Relaxed surfaces of MnSi5Ru6 (P-3m1)

Miller indices refer to the conventional cell with roughly a = 4.1 Å, c = 10.1 Å. A slab's termination, or an adsorbate's site, needn't be the most stable one. Unless it was free, the lattice is the bulk crystal's, which may come from another functional.

A (11-20) slab (5 Mn, 30 Ru and 25 Si atoms, net moment 18.8 μB), relaxed in r2SCAN:
60
Lattice="7.1669 0 0 0 10.1243 0 0 0 22.6956" pbc="T T F"
Mn 0 0 6.963
Si 2.312 1.604 7.221
Si 0 5.062 7.21
Si 4.855 8.52 7.221
Ru 4.695 0.952 7.253
Ru 7.139 2.64 7.339
Si 4.782 3.431 7.255
Ru 2.401 4.19 7.313
Ru 4.766 5.934 7.313
Si 2.385 6.693 7.255
Ru 0.028 7.484 7.339
Ru 2.472 9.173 7.253
Mn 3.583 0 9.243
Si 5.956 1.619 9.228
Si 1.211 8.505 9.228
Ru 1.194 0.892 9.287
Si 1.202 3.391 9.282
Si 3.583 5.062 9.259
Si 5.965 6.733 9.282
Ru 5.973 9.232 9.287
Ru 3.593 2.584 9.351
Ru 5.952 4.254 9.354
Ru 1.215 5.87 9.354
Ru 3.574 7.54 9.351
Mn 0 0 11.348
Ru 4.786 0.902 11.348
Si 2.373 1.597 11.348
Ru 0.002 2.603 11.348
Si 4.773 3.398 11.348
Ru 2.391 4.206 11.348
Si 0 5.062 11.348
Ru 4.776 5.918 11.348
Si 2.394 6.726 11.348
Ru 7.165 7.521 11.348
Si 4.794 8.527 11.348
Ru 2.38 9.222 11.348
Ru 3.593 2.584 13.345
Ru 5.952 4.254 13.342
Ru 1.215 5.87 13.342
Ru 3.574 7.54 13.345
Ru 1.194 0.892 13.408
Si 1.202 3.391 13.414
Si 3.583 5.062 13.437
Si 5.965 6.733 13.414
Ru 5.973 9.232 13.408
Mn 3.583 0 13.453
Si 5.956 1.619 13.467
Si 1.211 8.505 13.467
Ru 4.695 0.952 15.443
Ru 7.139 2.64 15.357
Si 4.782 3.431 15.441
Ru 2.401 4.19 15.383
Ru 4.766 5.934 15.383
Si 2.385 6.693 15.441
Ru 0.028 7.484 15.357
Ru 2.472 9.173 15.443
Si 2.312 1.604 15.475
Si 0 5.062 15.486
Si 4.855 8.52 15.475
Mn 0 0 15.733

A (10-14) slab (5 Mn, 30 Ru and 25 Si atoms, net moment 18.2 μB), relaxed in r2SCAN:
60
Lattice="4.1378 0 0 0 17.5488 0 0 0 22.856" pbc="T T F"
Mn 0 5.903 7.08
Ru 2.069 1.376 7.35
Si 0 2.959 7.342
Ru 2.069 4.308 7.317
Si 0 8.767 7.306
Si 0 11.718 7.315
Si 0 14.607 7.303
Si 0 17.476 7.287
Ru 2.069 7.448 7.432
Ru 2.069 10.294 7.407
Ru 2.069 13.18 7.419
Ru 2.069 16.062 7.41
Si 2.069 5.824 9.219
Ru 0 1.406 9.33
Mn 2.069 2.919 9.317
Ru 0 4.443 9.411
Si 2.069 8.798 9.383
Ru 0 10.238 9.408
Si 2.069 11.699 9.354
Ru 0 13.135 9.44
Si 2.069 14.595 9.366
Ru 0 16.007 9.391
Si 2.069 17.545 9.385
Ru 0 7.346 9.476
Si 0 2.902 11.328
Ru 2.069 4.42 11.447
Si 0 5.853 11.426
Si 0 8.761 11.428
Ru 2.069 10.22 11.405
Si 0 11.67 11.43
Ru 2.069 13.102 11.409
Ru 2.069 16.022 11.397
Mn 0 17.536 11.428
Ru 2.069 1.501 11.459
Ru 2.069 7.303 11.451
Si 0 14.621 11.528
Ru 0 4.388 13.416
Ru 0 7.285 13.448
Ru 0 10.177 13.38
Ru 0 13.08 13.445
Ru 0 1.516 13.465
Si 2.069 2.928 13.49
Si 2.069 5.824 13.502
Si 2.069 8.725 13.473
Mn 2.069 14.604 13.539
Ru 0 16.117 13.526
Si 2.069 17.526 13.471
Si 2.069 11.699 13.637
Ru 2.069 1.461 15.446
Ru 2.069 4.343 15.437
Ru 2.069 7.229 15.449
Ru 2.069 10.075 15.424
Si 0 5.805 15.541
Ru 2.069 13.215 15.539
Si 0 14.564 15.514
Ru 2.069 16.147 15.506
Si 0 0.047 15.569
Si 0 2.916 15.553
Si 0 8.756 15.55
Mn 0 11.62 15.776

A (10-15) slab (6 Mn, 36 Ru and 30 Si atoms, net moment 21.9 μB), relaxed in r2SCAN with the first 28 atoms held:
72
Lattice="4.1378 0 0 2.0689 20.5799 0 0 0 24.7066" pbc="T T F"
Ru 2.069 12.725 10.442
Si 4.138 14.099 10.445
Ru 2.069 15.635 10.736
Si 4.138 17.054 10.819
Ru 2.069 18.504 10.957
Si 4.138 19.95 11.088
Ru 4.138 0.816 11.219
Si 2.069 2.267 11.357
Ru 4.138 3.686 11.441
Si 2.069 5.222 11.731
Ru 4.138 6.595 11.734
Mn 2.069 8.101 11.97
Ru 4.138 9.606 12.205
Si 2.069 10.979 12.208
Ru 4.138 12.515 12.499
Si 2.069 13.935 12.582
Ru 4.138 15.385 12.72
Si 2.069 16.831 12.851
Ru 4.138 18.277 12.982
Si 2.069 19.727 13.12
Ru 2.069 0.566 13.203
Si 4.138 2.102 13.494
Ru 2.069 3.476 13.497
Mn 4.138 4.981 13.732
Ru 2.069 6.486 13.968
Si 4.138 7.859 13.971
Ru 2.069 9.396 14.262
Si 4.138 10.815 14.345
Ru 4.138 1.376 7.285
Si 2.069 2.636 7.339
Ru 4.138 4.204 7.505
Si 2.069 5.647 7.574
Ru 4.138 7.096 7.794
Si 2.069 8.519 7.822
Ru 4.138 9.928 8.075
Si 2.069 11.474 8.211
Mn 2.069 14.397 8.263
Ru 4.138 12.823 8.362
Ru 4.138 15.89 8.749
Si 2.069 17.206 8.745
Ru 4.138 18.77 8.988
Si 2.069 20.229 8.988
Ru 2.069 1.068 9.279
Si 4.138 2.515 9.311
Ru 2.069 3.975 9.49
Si 4.138 5.412 9.566
Ru 2.069 6.822 9.76
Si 4.138 8.336 9.935
Ru 2.069 9.737 10.046
Mn 4.138 11.232 10.201
Ru 2.069 12.263 14.431
Si 4.138 13.681 14.656
Ru 2.069 15.145 14.717
Si 4.138 16.57 14.883
Ru 2.069 18.03 14.927
Ru 4.138 0.334 15.225
Si 4.138 19.513 15.298
Ru 4.138 3.314 15.619
Mn 2.069 1.925 15.657
Si 2.069 4.693 15.758
Ru 4.138 6.25 15.897
Si 2.069 7.699 16.129
Ru 4.138 9.122 16.177
Si 2.069 10.593 16.413
Ru 4.138 12.008 16.437
Si 2.069 13.462 16.679
Ru 4.138 14.874 16.711
Ru 4.138 17.695 16.946
Si 2.069 16.388 16.965
Ru 2.069 0.165 17.334
Si 4.138 1.495 17.345
Mn 2.069 19.19 17.42

A (10-15) slab (6 Mn, 36 Ru and 30 Si atoms, net moment 22.2 μB), relaxed in r2SCAN with the first 28 atoms held:
72
Lattice="4.1378 0 0 2.0689 20.5799 0 0 0 24.8593" pbc="T T F"
Ru 4.138 12.515 10.514
Si 2.069 13.935 10.598
Ru 4.138 15.385 10.736
Si 2.069 16.831 10.867
Ru 4.138 18.277 10.998
Si 2.069 19.727 11.136
Ru 2.069 0.566 11.219
Si 4.138 2.102 11.51
Ru 2.069 3.476 11.513
Mn 4.138 4.981 11.748
Ru 2.069 6.486 11.984
Si 4.138 7.859 11.987
Ru 2.069 9.396 12.277
Si 4.138 10.815 12.361
Ru 2.069 12.265 12.499
Si 4.138 13.711 12.63
Ru 2.069 15.157 12.761
Si 4.138 16.607 12.899
Ru 2.069 18.026 12.982
Ru 4.138 0.356 13.275
Si 4.138 19.562 13.273
Mn 2.069 1.861 13.511
Ru 4.138 3.366 13.747
Si 2.069 4.739 13.749
Ru 4.138 6.276 14.04
Si 2.069 7.695 14.123
Ru 4.138 9.145 14.262
Si 2.069 10.591 14.393
Ru 2.069 1.163 7.324
Si 4.138 2.417 7.402
Ru 2.069 3.984 7.584
Si 4.138 5.406 7.638
Ru 2.069 6.828 7.848
Si 4.138 8.382 8.003
Mn 4.138 11.298 8.026
Ru 2.069 9.714 8.129
Ru 2.069 12.804 8.508
Si 4.138 14.124 8.504
Ru 2.069 15.635 8.773
Si 4.138 17.038 8.811
Ru 2.069 18.542 9.026
Si 4.138 20.004 9.009
Ru 4.138 0.849 9.332
Si 2.069 2.283 9.372
Ru 4.138 3.73 9.522
Si 2.069 5.23 9.717
Ru 4.138 6.634 9.828
Mn 2.069 8.13 9.981
Ru 4.138 9.627 10.24
Si 2.069 11.028 10.157
Ru 4.138 12.034 14.486
Si 2.069 13.463 14.661
Ru 4.138 14.914 14.708
Ru 4.138 17.795 15.016
Si 2.069 16.393 15.088
Mn 2.069 19.292 15.263
Ru 2.069 0.201 15.416
Si 4.138 1.631 15.557
Ru 2.069 3.119 15.743
Si 4.138 4.545 15.965
Ru 2.069 5.974 15.956
Si 4.138 7.462 16.182
Ru 2.069 8.897 16.225
Si 4.138 10.367 16.45
Ru 2.069 11.779 16.474
Si 4.138 13.291 16.736
Ru 2.069 14.613 16.729
Ru 2.069 17.701 17.119
Mn 4.138 16.108 17.218
Si 4.138 19.033 17.247
Ru 4.138 0.036 17.38
Si 2.069 1.433 17.487

A (11-21) slab (6 Mn, 36 Ru and 30 Si atoms, net moment 24.1 μB), relaxed in r2SCAN with the first 27 atoms held:
72
Lattice="7.1669 0 0 3.5835 10.3335 0 0 0 26.3928" pbc="T T F"
Si 8.361 7.914 10.939
Ru 5.972 8.579 11.075
Mn 3.583 9.505 11.264
Ru 4.778 0.098 11.453
Si 2.389 0.762 11.589
Ru 7.167 1.751 11.791
Si 4.778 2.506 11.945
Ru 2.389 3.323 12.112
Si 7.167 4.131 12.278
Ru 4.778 4.94 12.443
Si 2.389 5.757 12.61
Ru 7.167 6.512 12.764
Si 4.778 7.5 12.966
Ru 9.556 8.164 13.102
Mn 7.167 9.091 13.291
Ru 4.778 10.017 13.48
Si 5.972 0.348 13.616
Ru 3.583 1.337 13.818
Si 1.194 2.092 13.972
Ru 5.972 2.908 14.139
Si 3.583 3.717 14.305
Ru 8.361 4.526 14.47
Si 5.972 5.342 14.637
Ru 3.583 6.097 14.791
Si 8.361 7.086 14.993
Ru 5.972 7.75 15.129
Mn 3.583 8.677 15.318
Mn 7.143 0.052 7.135
Ru 4.705 1.186 7.424
Si 2.351 1.687 7.675
Ru 7.231 2.584 7.866
Si 4.848 3.453 7.939
Ru 2.451 4.151 8.148
Si 7.208 4.969 8.203
Ru 4.804 5.823 8.493
Si 2.428 6.601 8.559
Ru 7.228 7.309 8.826
Si 4.824 8.297 8.934
Ru 9.608 9.003 9.048
Mn 7.146 9.893 8.98
Ru 1.197 0.433 9.45
Si 5.943 1.172 9.483
Ru 3.567 2.114 9.848
Si 1.225 2.918 9.925
Ru 5.952 3.724 10.142
Si 3.596 4.548 10.229
Ru 8.374 5.314 10.47
Si 5.99 6.164 10.576
Ru 3.563 6.945 10.788
Ru 8.347 9.555 15.476
Si 5.948 10.232 15.702
Ru 7.164 0.893 15.777
Si 4.764 1.666 15.997
Ru 2.365 2.511 16.106
Si 7.154 3.287 16.344
Ru 4.79 4.097 16.43
Si 2.368 4.913 16.656
Ru 7.167 5.714 16.736
Si 4.797 6.722 17.132
Ru 9.563 7.399 17.153
Ru 4.706 9.189 17.519
Mn 7.177 8.272 17.578
Si 9.488 9.855 17.617
Ru 3.541 0.528 17.751
Si 1.171 1.25 18.002
Ru 5.957 2.02 18.089
Si 3.568 2.899 18.347
Ru 8.324 3.679 18.428
Si 5.946 4.389 18.617
Ru 3.573 5.265 18.695
Si 8.384 6.129 18.85
Ru 6.075 6.643 19.163

A (10-13) slab (5 Mn, 30 Ru and 25 Si atoms, net moment 18.4 μB), relaxed in r2SCAN with the first 22 atoms held:
60
Lattice="4.1378 0 0 2.0689 14.7673 0 0 0 26.3786" pbc="T T F"
Si 2.069 0.862 11.026
Ru 2.069 14.194 11.244
Si 4.138 12.753 11.456
Ru 2.069 11.355 11.714
Si 4.138 9.793 11.798
Ru 2.069 8.459 12.124
Mn 4.138 6.941 12.254
Ru 2.069 5.423 12.385
Si 4.138 4.089 12.71
Ru 2.069 2.528 12.794
Si 4.138 1.13 13.052
Ru 4.138 14.456 13.264
Si 2.069 13.02 13.482
Ru 4.138 11.585 13.701
Si 2.069 10.144 13.913
Ru 4.138 8.746 14.171
Si 2.069 7.185 14.255
Ru 4.138 5.85 14.58
Mn 2.069 4.332 14.711
Ru 4.138 2.815 14.841
Si 2.069 1.48 15.167
Ru 2.069 14.686 15.251
Mn 4.138 12.163 7.247
Ru 2.069 13.612 7.325
Ru 2.069 10.657 7.632
Si 4.138 9.311 7.818
Ru 2.069 7.769 8.026
Si 4.138 6.334 8.138
Ru 2.069 4.935 8.444
Si 4.138 3.489 8.562
Ru 2.069 2.021 8.843
Si 4.138 0.564 8.982
Si 2.069 12.406 9.345
Ru 4.138 13.918 9.303
Ru 4.138 11.051 9.697
Mn 2.069 9.541 9.796
Ru 4.138 8.05 9.992
Si 2.069 6.669 10.221
Ru 4.138 5.143 10.413
Si 2.069 3.725 10.559
Ru 4.138 2.301 10.837
Si 4.138 13.27 15.515
Ru 2.069 11.84 15.696
Si 4.138 10.419 15.984
Ru 2.069 8.978 16.116
Si 4.138 7.555 16.395
Ru 2.069 6.139 16.545
Si 4.138 4.607 16.739
Ru 2.069 3.23 16.932
Ru 2.069 0.225 17.297
Mn 4.138 1.641 17.338
Si 2.069 13.665 17.593
Ru 4.138 12.149 17.674
Si 2.069 10.71 17.963
Ru 4.138 9.26 18.115
Si 2.069 7.828 18.404
Ru 4.138 6.395 18.513
Si 2.069 5.001 18.812
Ru 4.138 3.564 18.923
Si 2.069 2.072 18.985

A (10-13) slab (5 Mn, 30 Ru and 25 Si atoms, net moment 18.5 μB), relaxed in r2SCAN with the first 22 atoms held:
60
Lattice="4.1378 0 0 2.0689 14.7673 0 0 0 26.5734" pbc="T T F"
Ru 2.069 2.035 11.113
Si 4.138 0.594 11.325
Ru 4.138 13.963 11.583
Si 2.069 12.402 11.668
Ru 4.138 11.068 11.993
Mn 2.069 9.55 12.124
Ru 4.138 8.032 12.254
Si 2.069 6.698 12.579
Ru 4.138 5.136 12.664
Si 2.069 3.738 12.922
Ru 4.138 2.297 13.134
Si 2.069 0.862 13.352
Ru 2.069 14.194 13.57
Si 4.138 12.753 13.782
Ru 2.069 11.355 14.04
Si 4.138 9.793 14.124
Ru 2.069 8.459 14.45
Mn 4.138 6.941 14.58
Ru 2.069 5.423 14.711
Si 4.138 4.089 15.036
Ru 2.069 2.528 15.121
Si 4.138 1.13 15.379
Mn 4.138 0.074 7.144
Ru 4.138 13.252 7.516
Si 2.069 11.91 7.693
Ru 4.138 10.348 7.906
Si 2.069 8.918 8.027
Ru 4.138 7.514 8.318
Si 2.069 6.057 8.427
Ru 4.138 4.63 8.714
Si 2.069 3.171 8.816
Si 2.069 0.284 9.119
Ru 4.138 1.767 9.138
Ru 2.069 13.674 9.564
Mn 4.138 12.161 9.676
Ru 2.069 10.665 9.859
Si 4.138 9.275 10.093
Ru 2.069 7.752 10.281
Si 4.138 6.333 10.435
Ru 2.069 4.911 10.712
Si 4.138 3.491 10.863
Ru 4.138 14.451 15.567
Si 2.069 13.031 15.857
Ru 4.138 11.584 15.986
Si 2.069 10.163 16.264
Ru 4.138 8.746 16.415
Si 2.069 7.224 16.607
Ru 4.138 5.842 16.844
Mn 2.069 4.332 17.042
Ru 4.138 2.817 17.138
Si 2.069 1.513 17.506
Ru 2.069 14.752 17.548
Si 4.138 13.298 17.838
Ru 2.069 11.855 17.988
Si 4.138 10.431 18.28
Ru 2.069 8.985 18.382
Si 4.138 7.582 18.664
Ru 2.069 6.14 18.785
Si 4.138 4.532 18.97
Ru 2.069 3.28 19.176

A (01-11) slab (4 Mn, 24 Ru and 20 Si atoms, net moment 14.2 μB), relaxed in r2SCAN with the first 21 atoms held:
48
Lattice="4.1378 0 0 -2.0689 10.7398 0 0 0 29.0774" pbc="T T F"
Si 2.069 9.126 11.733
Ru 0 4.873 11.971
Si 2.069 0.462 12.265
Ru 2.069 6.784 12.562
Mn 0 2.391 12.85
Ru 0 8.739 13.137
Si 2.069 4.32 13.434
Ru 2.069 10.649 13.728
Si 0 6.397 13.966
Ru 2.069 1.898 14.291
Si 2.069 8.359 14.539
Ru 0 4.08 14.786
Si 0 10.321 15.111
Ru 2.069 6.069 15.349
Si 0 1.658 15.643
Ru 0 7.979 15.94
Mn 2.069 3.587 16.228
Ru 2.069 9.934 16.515
Si 0 5.516 16.812
Ru 2.069 1.105 17.106
Si 2.069 7.592 17.344
Si 0 3.758 7.421
Si 2.069 5.971 8.067
Ru 0 1.509 8.188
Ru 2.069 3.606 8.578
Si 2.069 9.936 9.062
Ru 0 5.508 9.17
Mn 2.069 1.067 9.358
Ru 2.069 7.561 9.788
Si 0 3.1 10.04
Ru 0 9.527 10.408
Si 2.069 5.166 10.589
Ru 0 0.74 10.947
Si 0 7.177 11.022
Ru 2.069 2.86 11.391
Ru 0 3.117 17.667
Si 0 9.496 18.03
Ru 2.069 5.209 18.13
Si 0 0.771 18.61
Ru 0 7.143 18.678
Si 2.069 2.85 19.001
Ru 2.069 9.113 19.224
Mn 0 4.853 19.717
Ru 2.069 0.466 19.794
Si 2.069 6.736 20.01
Ru 0 2.389 20.437
Ru 2.069 4.428 20.881
Si 2.069 2.098 21.549

A (10-10) slab (3 Mn, 18 Ru and 15 Si atoms, net moment 11.3 μB), relaxed in r2SCAN:
36
Lattice="4.1378 0 0 0 10.1243 0 0 0 23.9759" pbc="T T F"
Ru 0 0.936 7.314
Si 0 3.411 7.334
Ru 0 5.908 7.4
Si 0 8.502 7.355
Mn 2.069 10.119 8.241
Si 2.069 5.095 8.331
Ru 2.069 2.649 8.43
Ru 2.069 7.583 8.465
Si 0 1.62 9.595
Si 0 6.722 9.628
Ru 0 9.246 9.632
Ru 0 4.193 9.677
Ru 2.069 0.942 10.792
Si 2.069 3.405 10.776
Ru 2.069 5.885 10.784
Si 2.069 8.52 10.772
Ru 0 7.509 11.947
Mn 0 0 11.988
Ru 0 2.615 12.029
Si 0 5.062 11.988
Si 2.069 1.605 13.204
Ru 2.069 4.239 13.191
Si 2.069 6.719 13.199
Ru 2.069 9.183 13.184
Ru 0 0.879 14.344
Si 0 3.402 14.348
Ru 0 5.932 14.299
Si 0 8.504 14.381
Ru 2.069 2.541 15.51
Ru 2.069 7.475 15.546
Si 2.069 5.029 15.645
Mn 2.069 0.006 15.735
Si 0 1.622 16.621
Ru 0 4.216 16.576
Si 0 6.713 16.641
Ru 0 9.189 16.662

A (11-22) slab (6 Mn, 36 Ru and 30 Si atoms, net moment 24.3 μB), relaxed in r2SCAN:
72
Lattice="7.1669 0 0 0 10.9372 0 0 0 25.834" pbc="T T F"
Ru 7.049 2.404 7.403
Si 4.771 3.138 7.69
Si 1.1 8.754 7.687
Ru 6.034 9.375 7.856
Mn 3.557 10.181 7.904
Ru 2.419 3.927 7.985
Si 0.021 4.651 8.193
Ru 1.158 0.094 8.508
Ru 4.851 5.461 8.597
Si 5.901 0.685 8.672
Si 2.454 6.138 8.808
Ru 0.12 6.921 9.059
Ru 3.59 1.574 9.176
Si 4.904 7.872 9.323
Si 1.219 2.381 9.386
Ru 2.493 8.479 9.605
Ru 5.934 3.098 9.868
Mn 0.032 9.375 10.012
Si 3.611 3.907 10.065
Ru 1.148 4.64 10.442
Ru 4.806 10.201 10.366
Si 2.385 10.803 10.606
Si 5.986 5.424 10.711
Ru 0.076 0.861 11.042
Ru 3.54 6.158 11.042
Si 4.767 1.534 11.309
Si 1.21 7.087 11.287
Ru 5.978 7.703 11.598
Ru 2.447 2.416 11.675
Mn 3.598 8.581 11.938
Si 0 3.124 12
Ru 1.186 9.4 12.277
Ru 4.833 3.955 12.354
Si 5.974 10.09 12.521
Si 2.391 4.677 12.621
Ru 3.526 0.041 12.877
Ru 0.057 5.417 12.957
Si 1.192 0.781 13.213
Si 4.777 6.306 13.313
Ru 5.917 1.503 13.48
Ru 2.397 6.996 13.557
Si 3.583 2.334 13.834
Mn 7.153 7.815 13.896
Ru 1.136 3.042 14.159
Ru 4.772 8.692 14.236
Si 5.984 3.924 14.525
Si 2.373 9.308 14.547
Ru 3.507 4.597 14.792
Ru 0.043 10.238 14.792
Si 4.764 0.034 15.123
Si 1.199 5.592 15.228
Ru 2.435 0.818 15.392
Ru 5.945 6.194 15.468
Si 7.139 1.551 15.769
Mn 3.551 7.02 15.822
Ru 4.816 2.36 15.966
Ru 1.09 7.916 16.23
Si 2.364 3.077 16.448
Si 5.846 8.524 16.511
Ru 7.16 3.885 16.658
Ru 3.464 9.474 16.775
Si 1.13 10.257 17.026
Si 4.85 4.773 17.162
Ru 5.899 10.935 17.237
Ru 2.426 5.365 17.326
Si 3.563 0.807 17.641
Ru 1.164 1.531 17.849
Mn 0.026 6.214 17.93
Ru 4.716 7.021 17.978
Si 5.98 2.32 18.144
Si 2.483 7.641 18.147
Ru 3.701 3.054 18.431

A (01-14) slab (5 Mn, 30 Ru and 25 Si atoms, net moment 19.3 μB), relaxed in r2SCAN:
60
Lattice="4.1378 0 0 0 17.5488 0 0 0 24.0976" pbc="T T F"
Ru 2.069 3.428 7.441
Si 0 8.01 7.419
Ru 2.069 11.942 7.447
Si 0 16.689 7.473
Mn 2.069 14.517 7.691
Ru 0 1.54 7.991
Si 2.069 5.74 7.971
Ru 0 10.256 8.114
Si 0 12.752 8.507
Ru 2.069 17.052 8.51
Si 0 3.937 8.564
Ru 2.069 8.182 8.59
Ru 0 6.281 9.201
Si 2.069 1.86 9.29
Ru 0 15.028 9.34
Si 2.069 10.641 9.355
Mn 0 0.002 9.967
Ru 2.069 4.463 10.037
Si 0 8.779 9.993
Ru 2.069 13.119 10.087
Si 2.069 15.642 10.533
Ru 0 2.487 10.63
Si 2.069 6.832 10.632
Ru 0 11.179 10.738
Ru 2.069 9.229 11.338
Ru 2.069 0.423 11.385
Si 0 4.842 11.437
Si 0 13.632 11.358
Mn 2.069 2.927 12.049
Ru 0 7.339 11.956
Si 2.069 11.701 12.049
Ru 0 16.064 12.142
Si 0 1.012 12.661
Ru 2.069 5.431 12.712
Si 0 9.771 12.739
Ru 2.069 14.173 12.76
Ru 0 12.224 13.36
Ru 0 3.367 13.468
Si 2.069 16.571 13.466
Si 2.069 7.761 13.564
Ru 2.069 10.283 14.011
Ru 2.069 1.391 14.061
Mn 0 5.852 14.131
Si 0 14.624 14.104
Si 2.069 12.762 14.743
Si 2.069 3.994 14.808
Ru 0 8.375 14.758
Ru 0 17.121 14.896
Si 0 1.917 15.533
Ru 2.069 15.221 15.508
Ru 2.069 6.35 15.587
Si 0 10.65 15.59
Ru 0 13.147 15.983
Si 2.069 0.114 16.127
Ru 0 4.313 16.106
Mn 2.069 8.885 16.406
Si 0 6.714 16.625
Ru 2.069 2.425 16.656
Ru 2.069 11.46 16.65
Si 0 15.393 16.679

A (11-22) slab (6 Mn, 36 Ru and 30 Si atoms, net moment 22.8 μB), relaxed in r2SCAN:
72
Lattice="7.1669 0 0 0 10.9372 0 0 0 26.5707" pbc="T T F"
Si 2.129 6.339 7.386
Ru 7.011 6.949 7.732
Si 4.845 8.098 7.96
Ru 2.439 8.527 8.198
Ru 5.916 3.197 8.349
Mn 7.125 9.489 8.258
Si 3.634 3.848 8.606
Ru 1.321 4.692 8.882
Ru 4.671 10.317 8.952
Si 2.267 10.844 9.103
Si 6.083 5.387 9.213
Ru 3.784 6.187 9.283
Ru 0.008 0.802 9.588
Si 1.195 7.074 9.744
Si 4.865 1.633 9.805
Ru 2.518 2.259 10.039
Ru 5.987 7.807 10.15
Si 0.073 3.098 10.341
Mn 3.598 8.607 10.388
Ru 1.199 9.379 10.74
Ru 4.767 3.965 10.819
Si 2.418 4.625 11.005
Si 5.979 10.115 11.007
Ru 0.032 5.372 11.379
Ru 3.513 0.032 11.521
Si 1.188 0.75 11.681
Si 4.827 6.335 11.681
Ru 2.429 6.896 11.889
Ru 5.908 1.581 12.028
Si 3.565 2.33 12.29
Mn 0.029 7.798 12.377
Ru 1.208 3.021 12.527
Ru 4.792 8.681 12.686
Si 2.366 9.269 12.897
Si 5.984 3.868 12.962
Ru 3.536 4.57 13.298
Ru 0.047 10.26 13.273
Si 4.766 0.025 13.609
Si 1.218 5.561 13.673
Ru 5.959 6.149 13.884
Ru 2.375 0.872 14.044
Mn 3.555 7.032 14.194
Si 0.018 1.563 14.28
Ru 4.842 2.312 14.543
Ru 1.155 7.934 14.682
Si 2.395 3.143 14.89
Si 5.924 8.495 14.89
Ru 0.07 3.861 15.05
Ru 3.552 9.458 15.192
Si 4.771 4.715 15.563
Si 1.166 10.205 15.566
Ru 2.384 5.451 15.831
Ru 5.983 10.865 15.751
Si 3.511 0.794 16.23
Mn 7.152 6.223 16.183
Ru 4.763 7.023 16.421
Ru 1.066 1.634 16.532
Si 5.885 2.259 16.766
Si 2.389 7.756 16.826
Ru 3.575 3.091 16.983
Ru 6.966 8.643 17.288
Si 4.667 9.443 17.358
Si 1.316 3.986 17.467
Ru 6.08 4.513 17.619
Ru 2.262 10.138 17.689
Si 7.116 0.045 17.965
Ru 4.834 0.696 18.222
Mn 3.625 5.341 18.313
Ru 1.145 6.303 18.373
Si 5.905 6.732 18.61
Ru 3.739 7.881 18.839
Si 1.455 8.491 19.185

A (11-23) slab (6 Mn, 36 Ru and 30 Si atoms, net moment 22 μB), relaxed in r2SCAN with the first 33 atoms held:
72
Lattice="7.1669 0 0 3.5835 11.8754 0 0 0 26.7966" pbc="T T F"
Ru 7.167 4.224 11.14
Ru 5.972 0.368 11.203
Ru 8.361 8.356 11.247
Si 3.583 1.072 11.634
Si 5.972 8.934 11.601
Si 4.778 5.085 11.668
Ru 2.389 5.663 12.022
Ru 1.194 1.775 12.066
Ru 3.583 9.794 12.128
Si 5.972 2.486 12.502
Mn 7.167 6.469 12.516
Si 8.361 10.451 12.531
Ru 3.583 3.143 12.904
Ru 4.778 7.275 13.011
Ru 5.972 11.162 12.967
Si 8.361 4.003 13.432
Si 2.389 7.853 13.365
Si 3.583 11.866 13.398
Ru 4.778 0.694 13.83
Ru 5.972 4.581 13.786
Ru 7.167 8.713 13.892
Si 2.389 1.405 14.265
Mn 3.583 5.387 14.28
Si 4.778 9.37 14.295
Ru 7.167 2.062 14.668
Ru 9.556 10.081 14.731
Ru 8.361 6.194 14.774
Si 5.972 6.772 15.129
Si 4.778 2.922 15.195
Si 7.167 10.784 15.162
Ru 2.389 3.5 15.55
Ru 4.778 11.488 15.594
Ru 3.583 7.632 15.656
Si 2.121 5.746 7.511
Ru 6.997 6.41 7.858
Si 4.792 7.384 8.273
Ru 2.399 7.85 8.594
Ru 8.313 3.923 8.655
Mn 7.117 8.775 8.831
Si 6.004 4.564 9.001
Ru 3.695 5.368 9.377
Ru 2.312 1.448 9.576
Ru 4.685 9.442 9.551
Si 9.46 10.046 9.842
Si 7.16 2.094 9.899
Si 8.335 6.151 9.896
Ru 4.794 2.907 10.376
Ru 5.965 6.804 10.367
Ru 7.13 10.808 10.448
Si 2.416 3.581 10.636
Mn 3.574 7.557 10.735
Si 4.755 11.567 10.714
Si 6.009 0.319 16.034
Mn 7.175 4.278 16.053
Si 8.369 8.289 16.071
Ru 3.635 1.041 16.354
Ru 4.793 5.053 16.421
Ru 5.941 8.973 16.477
Si 1.298 1.8 16.945
Si 2.404 5.672 16.902
Si 3.566 9.737 16.965
Ru 8.413 10.414 17.231
Ru 6.069 2.4 17.252
Ru 7.008 6.495 17.516
Si 4.723 7.307 17.797
Mn 3.635 3.086 17.963
Ru 8.337 3.99 18.209
Ru 9.527 7.865 18.16
Si 7.306 8.719 18.443
Si 5.943 4.437 18.537
Ru 3.768 5.471 18.929
Si 8.661 6.012 19.365
